Relaxed point defects in NbKW6S14 (P-6)

Each is one defect in a periodic cell, named by the atoms that it adds and removes. Nearby atoms may have rearranged, and its site needn't be the most stable one. Unless it was free, the lattice is the bulk crystal's, which may come from another functional.

Nb in place of one K atom (K2Nb4S42W18, charge -3, atomic moments summing to 0.8 μB), relaxed in r2SCAN+rVV10:
66
Lattice="8.4564 0 -8.0969 -4.2282 7.3235 -8.0969 4.2282 7.3235 8.0969" pbc="T T T"
Nb 4.224 7.329 -16.151
Nb 4.223 7.333 -11.183
S 5.533 5.814 -9.985
S 2.271 6.933 -9.983
S 4.882 9.206 -9.978
S 6.034 2.763 -9.632
S -0.632 8.04 -9.639
S 7.273 11.177 -9.639
Nb 4.217 7.338 -8.319
W 7.834 3.16 -8.075
W 4.773 4.16 -8.114
W 1.838 5.169 -8.126
W -1.186 6.291 -8.078
W 7.276 6.346 -8.116
W 1.21 8.403 -8.125
W 6.681 9.389 -8.124
W 3.574 10.442 -8.129
W 6.033 12.54 -8.076
S 5.425 5.94 -6.655
S 2.424 6.959 -6.649
S 4.832 9.053 -6.642
S 1.808 10.092 -6.552
S 9.061 1.797 -6.475
S 6.024 2.801 -6.535
S 3.026 3.829 -6.546
S 0.024 4.896 -6.542
S 8.431 4.903 -6.541
S -2.979 5.902 -6.478
S -0.586 8.028 -6.535
S 7.843 8.035 -6.543
S 7.239 11.142 -6.538
S 4.221 12.169 -6.55
S 6.596 14.28 -6.472
K 4.22 7.318 -4.086
S 6.025 2.778 -1.615
S 5.481 5.887 -1.564
S 2.35 6.956 -1.561
S -0.607 8.034 -1.62
S 4.839 9.125 -1.567
S 7.256 11.143 -1.617
S 4.219 12.207 -1.557
S 0.611 1.801 -1.535
S 3.02 3.831 -1.54
S 0.001 4.886 -1.54
S 8.456 4.884 -1.545
S 10.817 6.963 -1.538
S 7.854 8.021 -1.546
S 1.807 10.121 -1.548
S 1.246 13.217 -1.533
W 2.414 2.107 0.035
W 4.843 4.161 -0.007
W 1.799 5.213 0.015
W 7.267 6.281 0.011
Nb 4.223 7.324 0.004
W 1.176 8.385 -0.009
W 9.649 8.364 0.034
W 6.656 9.432 -0.01
W 3.612 10.488 0.007
W 0.613 11.5 0.031
S 3.039 3.844 1.571
S 5.476 5.876 1.568
S 2.345 6.97 1.568
S 7.831 8.029 1.571
S 4.851 9.13 1.567
S 1.815 10.097 1.569
K 4.228 7.322 4.065

Nb in place of one S atom (K3Nb4S41W18, charge +1), loosely relaxed in r2SCAN+rVV10:
66
Lattice="8.4564 0 -8.0969 -4.2282 7.3235 -8.0969 4.2282 7.3235 8.0969" pbc="T T T"
K 4.22 7.369 -12.146
S 5.949 2.764 -9.726
S 5.434 5.875 -9.693
S 2.383 6.963 -9.604
S -0.573 8.014 -9.622
S 4.842 9.128 -9.629
S 7.271 11.184 -9.629
W 7.832 3.152 -8.301
W 7.289 6.283 -8.237
W 4.851 4.168 -8.105
W -1.174 6.286 -8.056
Nb 4.271 7.32 -8.06
W 1.206 8.377 -8.05
W 6.666 9.433 -8.094
W 3.615 10.484 -8.056
W 6.039 12.538 -8.066
W 1.815 5.216 -8.043
S 9.067 1.962 -6.573
S 7.854 7.973 -6.583
S 6.106 2.829 -6.544
S 3.061 3.846 -6.507
S 0.007 4.89 -6.486
S 5.635 5.823 -6.481
S -2.978 5.908 -6.507
S 2.389 6.963 -6.489
S -0.616 8.046 -6.516
S 4.877 9.133 -6.506
S 1.809 10.108 -6.497
S 7.27 11.155 -6.519
S 4.24 12.208 -6.499
S 6.597 14.297 -6.518
Nb 7.997 4.671 -6.267
K 4.214 7.366 -4
S 0 4.892 -1.722
S 0.702 1.754 -1.635
S -0.577 8.102 -1.616
S 6.045 2.779 -1.513
S 3.045 3.855 -1.549
S 8.455 4.885 -1.52
S 5.476 5.891 -1.513
S 2.347 6.95 -1.536
S 10.816 6.958 -1.539
S 7.832 8.022 -1.514
S 4.846 9.115 -1.498
S 1.839 10.124 -1.524
S 7.236 11.161 -1.512
S 4.244 12.206 -1.506
S 1.266 13.216 -1.526
Nb 0.008 0.03 0.013
W 2.457 2.128 -0.012
W 4.834 4.172 0.035
W 1.692 5.174 -0.024
W 7.274 6.281 0.046
W 1.187 8.378 -0.002
W 9.658 8.383 0.006
W 0.622 11.498 0.031
Nb 4.202 7.304 0.057
W 6.661 9.428 0.053
W 3.622 10.484 0.054
S 2.97 3.859 1.561
S 5.479 5.874 1.608
S 2.241 6.894 1.585
S 7.869 8.034 1.593
S 4.846 9.118 1.618
S 1.807 10.092 1.583
K 4.183 7.256 4.05

Nb in place of one S atom (K3Nb4S41W18, charge +3), loosely relaxed in r2SCAN+rVV10:
66
Lattice="8.4564 0 -8.0969 -4.2282 7.3235 -8.0969 4.2282 7.3235 8.0969" pbc="T T T"
K 4.227 7.319 -12.132
S 5.945 2.768 -9.722
S 5.468 5.88 -9.651
S 2.385 6.969 -9.595
S -0.579 8.028 -9.617
S 4.848 9.124 -9.617
S 7.277 11.192 -9.637
W 7.834 3.131 -8.306
W 7.333 6.274 -8.199
Nb 8.458 0.032 -8.082
W 4.849 4.168 -8.091
W -1.182 6.293 -8.055
W 6.691 9.453 -8.093
W 3.612 10.49 -8.059
W 6.038 12.531 -8.071
W 1.823 5.216 -8.036
Nb 4.253 7.33 -8.043
W 1.203 8.387 -8.047
S 9.057 1.961 -6.554
S 7.848 7.992 -6.556
S 6.075 2.808 -6.529
S 3.06 3.851 -6.489
S 0.003 4.899 -6.495
S 5.649 5.812 -6.461
S -2.98 5.906 -6.509
S 2.38 6.971 -6.484
S -0.625 8.064 -6.518
S 4.885 9.148 -6.514
S 1.811 10.114 -6.497
S 7.277 11.168 -6.515
S 4.244 12.205 -6.502
S 6.593 14.289 -6.521
Nb 7.861 4.567 -6.216
K 4.226 7.42 -4.003
S 0.001 4.887 -1.717
S 0.706 1.745 -1.639
S 3.042 3.864 -1.564
S 2.37 6.952 -1.551
S -0.603 8.084 -1.617
S 6.048 2.774 -1.522
S 8.462 4.878 -1.533
S 5.492 5.881 -1.525
S 10.819 6.954 -1.544
S 7.836 8.021 -1.522
S 4.857 9.125 -1.49
S 1.838 10.116 -1.52
S 7.248 11.176 -1.513
S 4.248 12.22 -1.497
S 1.267 13.219 -1.527
W 1.709 5.213 -0.058
W 2.434 2.142 -0.012
W 4.841 4.166 0.024
W 7.287 6.277 0.034
W 1.14 8.358 -0.014
W 9.652 8.368 0
W 0.624 11.5 0.027
Nb 4.217 7.288 0.05
W 6.672 9.446 0.052
W 3.629 10.494 0.051
S 2.964 3.883 1.538
S 2.248 6.902 1.548
S 5.493 5.866 1.592
S 7.869 8.028 1.583
S 4.851 9.122 1.6
S 1.801 10.075 1.568
K 4.197 7.248 4.041

Nb in place of one S atom (K3Nb4S41W18, charge -1, atomic moments summing to 1.7 μB), relaxed in r2SCAN+rVV10:
66
Lattice="8.4564 0 -8.0969 -4.2282 7.3235 -8.0969 4.2282 7.3235 8.0969" pbc="T T T"
K 4.261 7.352 -12.156
S 6.001 2.766 -9.695
S 5.466 5.867 -9.688
S -0.582 7.993 -9.672
S 2.38 6.951 -9.646
S 4.843 9.128 -9.648
S 7.252 11.186 -9.643
W 7.852 3.203 -8.199
W 7.326 6.266 -8.189
Nb 8.456 0.027 -8.091
W 4.836 4.15 -8.116
W 1.806 5.205 -8.085
W -1.184 6.276 -8.096
Nb 4.259 7.31 -8.087
W 1.198 8.365 -8.094
W 6.657 9.439 -8.105
W 3.611 10.478 -8.079
W 6.029 12.543 -8.076
S 9.079 1.941 -6.561
S 6.105 2.834 -6.571
S 5.605 5.83 -6.553
S -0.618 8.032 -6.555
S 7.849 7.962 -6.577
S 3.042 3.84 -6.534
S -0.001 4.88 -6.53
S -2.977 5.902 -6.529
S 2.374 6.953 -6.527
S 4.863 9.122 -6.525
S 1.794 10.095 -6.533
S 7.265 11.16 -6.531
S 4.223 12.206 -6.519
S 6.588 14.301 -6.519
Nb 8.622 4.894 -6.151
K 4.263 7.287 -4.063
S -0.008 4.882 -1.704
S 0.638 1.78 -1.61
S 3.083 3.79 -1.636
S 2.348 7.004 -1.615
S -0.622 8.073 -1.606
S 1.815 10.135 -1.567
S 7.238 11.149 -1.552
S 1.241 13.221 -1.553
S 6.055 2.772 -1.547
S 8.451 4.887 -1.536
S 5.474 5.887 -1.545
S 10.807 6.963 -1.544
S 7.833 8.025 -1.532
S 4.837 9.104 -1.538
S 4.234 12.197 -1.547
W 1.773 5.17 -0.145
W 2.447 2.097 -0.048
W 4.83 4.151 -0.011
W 7.261 6.282 0.024
Nb 4.185 7.3 0.015
W 1.161 8.399 -0.033
W 9.646 8.384 0.007
W 6.646 9.426 0.021
W 3.605 10.478 0.011
W 0.611 11.5 0.007
S 2.926 3.851 1.503
S 2.191 6.867 1.536
S 5.454 5.864 1.573
S 7.845 8.036 1.577
S 4.824 9.11 1.58
S 1.8 10.095 1.555
K 4.164 7.303 4.032

Nb in place of one S atom (K3Nb4S41W18, charge -3), loosely relaxed in r2SCAN+rVV10:
66
Lattice="8.4564 0 -8.0969 -4.2282 7.3235 -8.0969 4.2282 7.3235 8.0969" pbc="T T T"
K 4.27 7.392 -12.134
S 5.993 2.722 -9.687
S 5.439 5.82 -9.694
S -0.574 7.999 -9.657
S 2.392 6.957 -9.619
S 4.851 9.114 -9.608
S 7.258 11.171 -9.609
W 7.332 6.316 -8.254
W 7.81 3.246 -8.165
Nb 8.459 0.045 -8.057
W 4.766 4.075 -8.107
W 1.819 5.207 -8.072
W -1.18 6.29 -8.069
Nb 4.268 7.269 -8.065
W 1.194 8.349 -8.057
W 6.702 9.409 -8.075
W 3.617 10.466 -8.041
W 6.038 12.521 -8.037
S 9.087 1.972 -6.539
S 6.1 2.835 -6.534
S 3.007 3.825 -6.483
S 0.008 4.882 -6.515
S 5.669 5.722 -6.544
S -2.973 5.918 -6.495
S 2.386 6.937 -6.49
S 7.918 7.912 -6.538
S -0.605 8.017 -6.493
S 4.883 9.09 -6.495
S 1.801 10.083 -6.491
S 7.29 11.142 -6.495
S 4.227 12.193 -6.478
S 6.581 14.301 -6.488
Nb 8.244 5.042 -6.226
K 4.257 7.239 -4.038
S -0.01 4.879 -1.706
S -0.585 8.126 -1.651
S 0.648 1.818 -1.56
S 3.067 3.822 -1.582
S 2.339 6.983 -1.566
S 1.826 10.182 -1.595
S 7.185 11.146 -1.601
S 6.058 2.762 -1.509
S 8.459 4.871 -1.499
S 5.48 5.872 -1.518
S 10.803 6.949 -1.508
S 7.817 8.001 -1.519
S 4.834 9.106 -1.532
S 4.239 12.211 -1.535
S 1.24 13.247 -1.533
W 1.725 5.163 -0.071
W 2.497 2.095 0.005
W 4.83 4.154 0.031
Nb 4.193 7.303 0.027
W 9.623 8.38 0.026
W 1.185 8.482 -0.017
W 6.644 9.445 0.025
W 3.593 10.491 0.019
W 0.633 11.516 0.027
W 7.261 6.265 0.055
S 2.198 6.895 1.539
S 2.945 3.869 1.559
S 5.449 5.872 1.608
S 7.829 8.037 1.602
S 4.822 9.116 1.585
S 1.814 10.132 1.604
K 4.133 7.363 4.062

Nb in place of one S atom (K3Nb4S41W18, charge +2, atomic moments summing to 0.9 μB), loosely relaxed in r2SCAN+rVV10:
66
Lattice="8.4564 0 -8.0969 -4.2282 7.3235 -8.0969 4.2282 7.3235 8.0969" pbc="T T T"
K 4.228 7.327 -12.136
S 5.95 2.768 -9.719
S 5.459 5.877 -9.664
S 2.387 6.966 -9.6
S -0.575 8.022 -9.62
S 4.846 9.126 -9.626
S 7.274 11.185 -9.633
W 7.841 3.131 -8.303
W 7.317 6.29 -8.209
Nb 8.462 0.027 -8.083
W 4.85 4.168 -8.09
W -1.174 6.29 -8.058
Nb 4.266 7.329 -8.05
W 1.206 8.384 -8.05
W 6.678 9.439 -8.093
W 3.614 10.487 -8.06
W 6.04 12.535 -8.07
W 1.82 5.217 -8.039
S 9.063 1.955 -6.559
S 7.858 7.99 -6.566
S 6.084 2.81 -6.528
S 3.059 3.848 -6.495
S 0.005 4.894 -6.49
S 5.635 5.824 -6.461
S -2.976 5.905 -6.51
S 2.384 6.969 -6.487
S -0.619 8.056 -6.519
S 4.88 9.144 -6.509
S 1.81 10.113 -6.5
S 7.274 11.161 -6.519
S 4.24 12.208 -6.505
S 6.596 14.29 -6.52
Nb 7.869 4.597 -6.233
K 4.208 7.415 -4
S -0.001 4.89 -1.71
S 0.705 1.745 -1.639
S 3.04 3.863 -1.558
S 2.36 6.948 -1.551
S -0.588 8.094 -1.615
S 6.046 2.778 -1.52
S 8.458 4.883 -1.528
S 5.481 5.889 -1.523
S 10.818 6.955 -1.543
S 7.836 8.024 -1.519
S 4.855 9.124 -1.498
S 1.839 10.121 -1.524
S 7.247 11.17 -1.509
S 4.249 12.212 -1.504
S 1.269 13.215 -1.528
W 2.44 2.132 -0.012
W 4.837 4.17 0.026
W 1.706 5.201 -0.046
W 7.277 6.28 0.037
Nb 4.209 7.303 0.05
W 1.171 8.368 -0.008
W 9.658 8.372 0.003
W 0.622 11.499 0.028
W 6.669 9.436 0.053
W 3.626 10.487 0.051
S 2.965 3.873 1.543
S 5.484 5.872 1.596
S 2.249 6.899 1.566
S 7.868 8.029 1.586
S 4.85 9.121 1.61
S 1.806 10.085 1.574
K 4.196 7.248 4.042

Nb in place of one S atom (K3Nb4S41W18, charge -2, atomic moments summing to 2.4 μB), loosely relaxed in r2SCAN+rVV10:
66
Lattice="8.4564 0 -8.0969 -4.2282 7.3235 -8.0969 4.2282 7.3235 8.0969" pbc="T T T"
K 4.246 7.4 -12.142
S 6.007 2.753 -9.678
S 5.435 5.852 -9.7
S 2.367 6.957 -9.626
S -0.598 8.009 -9.634
S 4.847 9.124 -9.628
S 7.251 11.179 -9.618
W 7.827 3.217 -8.163
W 7.303 6.281 -8.222
Nb 8.455 0.035 -8.066
W 4.829 4.133 -8.106
W 1.803 5.208 -8.069
W -1.19 6.279 -8.066
Nb 4.251 7.297 -8.077
W 1.191 8.368 -8.066
W 6.673 9.424 -8.088
W 3.612 10.473 -8.06
W 6.03 12.536 -8.054
S 7.874 7.89 -6.554
S 9.061 1.958 -6.531
S 6.109 2.847 -6.54
S 3.038 3.838 -6.519
S -0.003 4.879 -6.509
S 5.643 5.8 -6.547
S -2.983 5.901 -6.5
S 2.374 6.95 -6.504
S -0.624 8.035 -6.518
S 4.868 9.104 -6.508
S 1.798 10.097 -6.509
S 7.266 11.142 -6.506
S 4.224 12.201 -6.5
S 6.585 14.301 -6.494
Nb 8.406 5.032 -6.065
K 4.272 7.268 -4.05
S 0.003 4.879 -1.67
S 0.636 1.798 -1.574
S 3.064 3.807 -1.584
S 2.359 6.983 -1.59
S -0.6 8.09 -1.614
S 6.053 2.767 -1.524
S 8.457 4.882 -1.515
S 5.48 5.88 -1.529
S 10.81 6.959 -1.52
S 7.832 8.022 -1.517
S 4.836 9.113 -1.53
S 1.812 10.13 -1.543
S 7.223 11.149 -1.548
S 4.226 12.204 -1.525
S 1.239 13.223 -1.526
W 1.765 5.19 -0.08
W 2.438 2.115 0.002
W 4.833 4.155 0.013
W 7.264 6.278 0.041
Nb 4.199 7.306 0.027
W 1.175 8.378 -0.015
W 9.642 8.384 0.024
W 6.644 9.427 0.031
W 3.603 10.477 0.029
W 0.607 11.496 0.032
S 2.928 3.876 1.55
S 5.458 5.871 1.598
S 2.227 6.87 1.565
S 7.841 8.038 1.594
S 4.827 9.112 1.597
S 1.798 10.083 1.577
K 4.175 7.32 4.061

W in place of one K atom (K2Nb3S42W19, charge +1, atomic moments summing to 1.7 μB), loosely relaxed in r2SCAN+rVV10:
66
Lattice="8.4564 0 -8.0969 -4.2282 7.3235 -8.0969 4.2282 7.3235 8.0969" pbc="T T T"
Nb 4.225 7.325 -16.169
W 4.223 7.309 -11.083
S 5.524 5.885 -9.802
S 2.306 6.967 -9.753
S 4.869 9.123 -9.798
S 6.049 2.75 -9.67
S -0.654 8.037 -9.653
S 7.277 11.173 -9.653
W 4.822 4.168 -8.164
W 1.81 5.198 -8.153
W 3.589 10.467 -8.158
W 7.832 3.161 -8.096
W -1.191 6.281 -8.091
W 7.277 6.316 -8.129
Nb 4.217 7.319 -8.138
W 1.185 8.401 -8.139
W 6.675 9.4 -8.133
W 6.027 12.53 -8.098
S 6.015 2.797 -6.567
S 3.038 3.85 -6.586
S 0.023 4.883 -6.56
S 8.442 4.898 -6.552
S 5.465 5.89 -6.599
S 2.353 6.959 -6.593
S -0.603 8.038 -6.553
S 7.842 8.031 -6.554
S 4.837 9.111 -6.599
S 1.818 10.099 -6.572
S 7.249 11.147 -6.553
S 4.215 12.179 -6.568
S 9.058 1.802 -6.502
S -2.982 5.897 -6.499
S 6.588 14.278 -6.506
K 4.216 7.315 -4.07
S 6.015 2.793 -1.608
S 3.015 3.839 -1.56
S 0.008 4.879 -1.565
S 8.462 4.893 -1.583
S 5.477 5.886 -1.581
S 2.356 6.958 -1.571
S 10.819 6.954 -1.551
S -0.591 8.033 -1.597
S 7.85 8.018 -1.57
S 4.84 9.126 -1.581
S 1.808 10.113 -1.557
S 7.251 11.145 -1.615
S 4.198 12.203 -1.575
S 0.612 1.803 -1.548
S 1.245 13.212 -1.547
W 2.413 2.118 0.014
W 4.834 4.167 -0.022
W 1.801 5.215 -0.004
W 7.268 6.273 -0.018
Nb 4.229 7.325 -0.011
W 1.188 8.378 -0.013
W 9.642 8.365 0.001
W 6.658 9.43 -0.031
W 3.612 10.481 -0.01
W 0.617 11.495 0.014
S 5.482 5.877 1.548
S 7.831 8.026 1.541
S 4.86 9.132 1.548
S 3.035 3.852 1.556
S 2.353 6.964 1.555
S 1.819 10.097 1.555
K 4.232 7.324 4.048

W in place of one K atom (K2Nb3S42W19, charge -1), relaxed in r2SCAN+rVV10:
66
Lattice="8.4564 0 -8.0969 -4.2282 7.3235 -8.0969 4.2282 7.3235 8.0969" pbc="T T T"
Nb 4.239 7.327 -16.038
W 4.234 7.318 -13.337
S 6.047 2.775 -9.655
S 5.478 5.893 -9.722
S 2.37 6.969 -9.722
S -0.613 8.031 -9.657
S 4.856 9.123 -9.72
S 7.27 11.17 -9.653
Nb 4.234 7.327 -8.15
W 7.803 3.145 -8.08
W 4.846 4.179 -8.122
W 1.81 5.225 -8.137
W -1.171 6.324 -8.083
W 7.267 6.278 -8.134
W 1.2 8.373 -8.121
W 6.657 9.429 -8.12
W 3.626 10.479 -8.134
W 6.068 12.506 -8.077
S 3.035 3.862 -6.57
S 0.026 4.899 -6.554
S 8.44 4.893 -6.55
S 5.479 5.9 -6.57
S 2.375 6.961 -6.572
S 7.836 8.019 -6.567
S 4.846 9.118 -6.57
S 1.832 10.099 -6.567
S 6.026 2.804 -6.511
S -0.581 8.032 -6.512
S 7.257 11.137 -6.511
S 4.236 12.186 -6.549
S 9.116 1.899 -6.271
S -2.901 5.806 -6.275
S 6.485 14.262 -6.268
K 4.232 7.325 -4.059
S 6.044 2.782 -1.582
S 0.01 4.855 -1.56
S 8.487 4.906 -1.561
S 5.497 5.891 -1.566
S 2.358 6.948 -1.566
S -0.604 8.031 -1.58
S 4.847 9.137 -1.567
S 7.266 11.164 -1.582
S 4.207 12.216 -1.564
S 0.611 1.752 -1.469
S 3.026 3.829 -1.548
S 10.875 6.976 -1.462
S 7.866 8.03 -1.549
S 1.811 10.116 -1.549
S 1.216 13.248 -1.47
W 2.463 2.074 0.02
W 4.853 4.166 -0.013
W 1.803 5.2 0.003
W 7.289 6.286 0.002
Nb 4.234 7.327 -0.004
W 1.19 8.37 -0.011
W 9.662 8.42 0.023
W 6.662 9.442 -0.012
W 3.61 10.493 0.001
W 0.575 11.482 0.021
S 3.057 3.839 1.555
S 5.491 5.883 1.558
S 2.356 6.956 1.56
S 7.842 8.046 1.555
S 4.855 9.136 1.558
S 1.809 10.09 1.556
K 4.229 7.324 4.07

W in place of one K atom (K2Nb3S42W19, charge -3, atomic moments summing to 3 μB), relaxed in r2SCAN+rVV10:
66
Lattice="8.4564 0 -8.0969 -4.2282 7.3235 -8.0969 4.2282 7.3235 8.0969" pbc="T T T"
Nb 4.224 7.323 -16.17
W 4.21 7.277 -11.057
S 5.58 5.845 -9.911
S 2.244 6.994 -9.908
S 4.848 9.129 -9.867
S 6.055 2.761 -9.661
S -0.648 8.035 -9.652
S 7.264 11.166 -9.652
Nb 4.226 7.312 -8.212
W 7.845 3.148 -8.089
W 4.839 4.188 -8.145
W 1.811 5.225 -8.147
W -1.204 6.281 -8.095
W 7.275 6.289 -8.119
W 1.179 8.391 -8.124
W 6.658 9.396 -8.125
W 3.586 10.458 -8.125
W 6.03 12.543 -8.094
S 6.023 2.797 -6.557
S 3.043 3.862 -6.589
S 0.022 4.891 -6.561
S 5.456 5.911 -6.597
S 2.385 6.969 -6.607
S 7.835 8.026 -6.557
S 4.831 9.085 -6.603
S 1.809 10.091 -6.555
S 7.242 11.149 -6.554
S 4.224 12.186 -6.553
S 9.061 1.785 -6.492
S 8.446 4.884 -6.538
S -2.99 5.898 -6.497
S -0.61 8.022 -6.537
S 6.593 14.281 -6.499
K 4.213 7.322 -4.077
S 0.618 1.797 -1.553
S 6.023 2.784 -1.595
S 0.018 4.869 -1.552
S 8.456 4.878 -1.563
S 5.479 5.887 -1.571
S 2.354 6.96 -1.56
S 10.819 6.958 -1.564
S -0.606 8.024 -1.596
S 7.848 8.024 -1.561
S 4.844 9.127 -1.577
S 1.8 10.112 -1.563
S 7.263 11.165 -1.61
S 4.205 12.21 -1.576
S 1.239 13.213 -1.56
S 3.027 3.836 -1.542
W 2.409 2.106 0.022
W 4.842 4.17 -0.002
W 1.805 5.213 0.012
W 7.27 6.279 -0.003
Nb 4.229 7.329 -0.001
W 1.185 8.385 -0.005
W 9.652 8.362 0.004
W 6.659 9.438 -0.021
W 3.605 10.484 -0.009
W 0.613 11.504 0.011
S 7.837 8.036 1.548
S 3.037 3.842 1.567
S 5.484 5.884 1.565
S 2.352 6.971 1.567
S 4.859 9.141 1.554
S 1.812 10.106 1.561
K 4.234 7.337 4.049

W in place of one K atom (K2Nb3S42W19, charge +2, atomic moments summing to 2.6 μB), loosely relaxed in r2SCAN+rVV10:
66
Lattice="8.4564 0 -8.0969 -4.2282 7.3235 -8.0969 4.2282 7.3235 8.0969" pbc="T T T"
Nb 4.225 7.324 -16.156
W 4.232 7.317 -11.097
S 5.509 5.845 -9.785
S 2.305 6.959 -9.8
S 4.859 9.166 -9.8
S 6.05 2.74 -9.655
S -0.654 8.04 -9.651
S 7.286 11.191 -9.659
W 4.804 4.159 -8.155
W 1.823 5.193 -8.161
W 7.271 6.311 -8.156
W 1.199 8.403 -8.154
W 6.673 9.41 -8.158
W 3.579 10.471 -8.158
W 7.831 3.161 -8.086
W -1.181 6.282 -8.088
Nb 4.227 7.323 -8.149
W 6.026 12.526 -8.093
S 6.007 2.796 -6.558
S 3.027 3.845 -6.576
S 0.037 4.884 -6.563
S 8.434 4.914 -6.558
S 5.468 5.888 -6.611
S 2.367 6.958 -6.614
S -0.583 8.041 -6.555
S 7.833 8.031 -6.573
S 4.843 9.114 -6.615
S 1.816 10.098 -6.569
S 7.251 11.131 -6.561
S 4.209 12.173 -6.563
S 9.061 1.801 -6.49
S -2.975 5.896 -6.492
S 6.585 14.27 -6.496
K 4.22 7.318 -4.07
S 6.002 2.809 -1.612
S 3.012 3.839 -1.553
S 0.015 4.863 -1.569
S 8.46 4.903 -1.578
S 5.474 5.889 -1.574
S 2.358 6.956 -1.572
S -0.576 8.035 -1.614
S 7.85 8.013 -1.562
S 4.839 9.121 -1.577
S 1.814 10.118 -1.559
S 7.246 11.122 -1.62
S 4.201 12.205 -1.577
S 0.612 1.801 -1.531
S 10.818 6.955 -1.537
S 1.25 13.219 -1.536
W 2.418 2.117 0.022
W 4.829 4.17 -0.016
W 1.797 5.217 -0.003
W 7.263 6.273 -0.01
Nb 4.226 7.324 -0.006
W 1.192 8.38 -0.02
W 9.638 8.361 0.014
W 6.654 9.421 -0.024
W 3.617 10.482 -0.011
W 0.622 11.495 0.015
S 3.032 3.858 1.562
S 5.478 5.878 1.556
S 2.346 6.968 1.556
S 7.824 8.022 1.553
S 4.856 9.132 1.551
S 1.822 10.095 1.553
K 4.229 7.333 4.054

W in place of one K atom (K2Nb3S42W19, charge -4, atomic moments summing to 0.8 μB), loosely relaxed in r2SCAN+rVV10:
66
Lattice="8.4564 0 -8.0969 -4.2282 7.3235 -8.0969 4.2282 7.3235 8.0969" pbc="T T T"
Nb 4.225 7.329 -16.176
W 4.223 7.338 -10.998
S 5.513 5.843 -9.938
S 2.287 6.94 -9.928
S 4.878 9.192 -9.95
S -0.633 8.04 -9.658
S 7.263 11.18 -9.659
S 6.039 2.767 -9.647
Nb 4.214 7.331 -8.215
W 7.841 3.155 -8.088
W 4.8 4.168 -8.118
W 1.826 5.189 -8.127
W -1.187 6.297 -8.094
W 7.262 6.316 -8.12
W 1.194 8.377 -8.123
W 6.665 9.408 -8.128
W 3.605 10.449 -8.128
W 6.036 12.555 -8.09
S 3.03 3.835 -6.551
S 5.442 5.916 -6.609
S 2.386 6.955 -6.601
S 7.836 8.032 -6.556
S 4.842 9.08 -6.597
S 1.811 10.088 -6.565
S 4.229 12.183 -6.552
S 9.059 1.788 -6.49
S 6.033 2.79 -6.542
S 0.01 4.893 -6.548
S 8.438 4.892 -6.545
S -2.981 5.899 -6.508
S -0.604 8.03 -6.538
S 7.239 11.158 -6.543
S 6.604 14.285 -6.488
K 4.221 7.319 -4.08
S 0.609 1.803 -1.564
S 6.035 2.769 -1.599
S 3.028 3.83 -1.557
S -0.001 4.882 -1.553
S 8.46 4.886 -1.558
S 5.485 5.884 -1.571
S 2.349 6.953 -1.569
S 10.816 6.966 -1.563
S -0.62 8.028 -1.61
S 7.851 8.029 -1.564
S 4.844 9.124 -1.575
S 1.804 10.112 -1.563
S 7.262 11.153 -1.611
S 4.219 12.203 -1.568
S 1.249 13.211 -1.555
W 2.405 2.107 0.018
W 4.842 4.16 -0.012
W 1.803 5.203 0.004
W 7.273 6.292 0.002
Nb 4.225 7.323 -0.003
W 1.177 8.386 -0.015
W 9.648 8.361 0.019
W 6.661 9.435 -0.014
W 3.609 10.483 -0.004
W 0.607 11.496 0.011
S 3.041 3.838 1.565
S 5.482 5.876 1.561
S 2.344 6.964 1.56
S 7.834 8.035 1.571
S 4.852 9.131 1.561
S 1.81 10.099 1.558
K 4.23 7.318 4.049

W in place of one S atom (K3Nb3S41W19, charge -2, atomic moments summing to 1.5 μB), relaxed in r2SCAN+rVV10:
66
Lattice="8.4564 0 -8.0969 -4.2282 7.3235 -8.0969 4.2282 7.3235 8.0969" pbc="T T T"
Nb 4.224 7.332 -16.11
K 4.219 7.345 -12.08
S 6.07 2.782 -9.608
S 5.462 5.899 -9.613
S 2.31 6.97 -9.614
S -0.718 8.016 -9.552
S 4.82 9.126 -9.587
S 7.262 11.162 -9.591
W -1.106 5.989 -8.188
W 7.866 3.167 -8.064
W 4.865 4.163 -8.057
W 1.809 5.151 -8.108
W 7.263 6.3 -8.068
Nb 4.184 7.316 -8.04
W 1.089 8.359 -8.032
W 6.645 9.438 -8.039
W 3.575 10.478 -8.039
W 6.037 12.53 -8.028
W -1.315 7.89 -6.701
S 6.076 2.788 -6.492
S 3.052 3.822 -6.526
S 0.057 4.766 -6.537
S 8.494 4.927 -6.539
S 5.48 5.888 -6.492
S 2.241 6.932 -6.498
S 7.852 8.039 -6.51
S 4.816 9.123 -6.476
S 1.705 10.081 -6.503
S 7.284 11.162 -6.483
S 4.217 12.196 -6.481
S 6.58 14.277 -6.459
S 9.149 1.826 -6.447
S -2.902 5.913 -6.445
K 4.162 7.24 -4.051
S 3.097 4.033 -1.701
S 4.365 12.065 -1.711
S 0.571 1.809 -1.554
S 5.545 5.896 -1.564
S 2.348 7.043 -1.586
S 4.926 9.07 -1.601
S 1.806 10.122 -1.552
S 6.008 2.739 -1.511
S -0.02 4.909 -1.545
S 8.474 4.858 -1.503
S 10.835 6.947 -1.499
S 7.905 8.013 -1.528
S -0.646 8.054 -1.524
S 7.324 11.145 -1.548
S 1.205 13.201 -1.549
W 2.381 2.409 -0.091
W 4.832 4.21 -0.013
W 1.833 5.306 -0.036
W 7.304 6.28 0.033
Nb 4.254 7.326 -0.019
W 1.186 8.406 0.006
W 6.701 9.41 0.004
W 3.693 10.419 -0.045
W 0.629 11.508 0.035
W 9.678 8.374 0.054
S 1.871 10.103 1.545
S 3.041 3.974 1.556
S 5.494 5.898 1.567
S 2.372 7.01 1.555
S 7.864 8.03 1.59
S 4.891 9.09 1.558
K 4.233 7.318 4.067
